Relaxed structures: Ge4Sb2Te7

In Ge4Sb2Te7, every Te atom was replaced by S or Se. Each began in the structure of Ge4Sb2Te7, and the atoms and the lattice relaxed within its symmetry.

Ge4Sb2Te7 (R-3m), relaxed in rev-vdW-DF2 (VASP):
{"group": "R-3m", "cell": {"a": 4.261, "c": 72.302}, "sites": [["Ge", "6c", 0, 0, 0.0716], ["Ge", "6c", 0, 0, 0.3095], ["Sb", "6c", 0, 0, 0.4562], ["Te", "3a", 0, 0, 0], ["Te", "6c", 0, 0, 0.1469], ["Te", "6c", 0, 0, 0.2386], ["Te", "6c", 0, 0, 0.3807]]}

Ge4Sb2S7 (R-3m), relaxed in rev-vdW-DF2 (VASP):
{"group": "R-3m", "cell": {"a": 3.859, "c": 65.277}, "sites": [["Ge", "6c", 0, 0, 0.0717], ["Ge", "6c", 0, 0, 0.3094], ["S", "3a", 0, 0, 0], ["S", "6c", 0, 0, 0.1458], ["S", "6c", 0, 0, 0.2384], ["S", "6c", 0, 0, 0.3808], ["Sb", "6c", 0, 0, 0.4568]]}

Ge4Sb2Se7 (R-3m), relaxed in rev-vdW-DF2 (VASP):
{"group": "R-3m", "cell": {"a": 4.014, "c": 67.845}, "sites": [["Ge", "6c", 0, 0, 0.0719], ["Ge", "6c", 0, 0, 0.3094], ["Sb", "6c", 0, 0, 0.457], ["Se", "3a", 0, 0, 0], ["Se", "6c", 0, 0, 0.1469], ["Se", "6c", 0, 0, 0.2381], ["Se", "6c", 0, 0, 0.381]]}
